Relaxed crystal structures

CsTb2CuSe4 (Cmcm), relaxed in r2SCAN:
{"group": "Cmcm", "cell": {"a": 4.163, "b": 14.601, "c": 14.469}, "sites": [["Cs", "4c", 0, 0.1074, 0.25], ["Tb", "8f", 0, 0.366, 0.0622], ["Cu", "4c", 0, 0.8329, 0.25], ["Se", "4a", 0, 0, 0], ["Se", "4c", 0, 0.4208, 0.25], ["Se", "8f", 0, 0.2582, 0.607]]}

RbDy2CuSe4 (Cmcm), relaxed in r2SCAN:
{"group": "Cmcm", "cell": {"a": 4.12, "b": 14.209, "c": 14.334}, "sites": [["Rb", "4c", 0, 0.1099, 0.25], ["Dy", "8f", 0, 0.3658, 0.0634], ["Cu", "4c", 0, 0.8364, 0.25], ["Se", "4a", 0, 0, 0], ["Se", "4c", 0, 0.4288, 0.25], ["Se", "8f", 0, 0.262, 0.6096]]}

CsY2CuSe4 (Cmcm), relaxed in r2SCAN:
{"group": "Cmcm", "cell": {"a": 4.158, "b": 14.573, "c": 14.459}, "sites": [["Cs", "4c", 0, 0.1076, 0.25], ["Y", "8f", 0, 0.3659, 0.0621], ["Cu", "4c", 0, 0.8329, 0.25], ["Se", "4a", 0, 0, 0], ["Se", "4c", 0, 0.4207, 0.25], ["Se", "8f", 0, 0.2581, 0.6067]]}
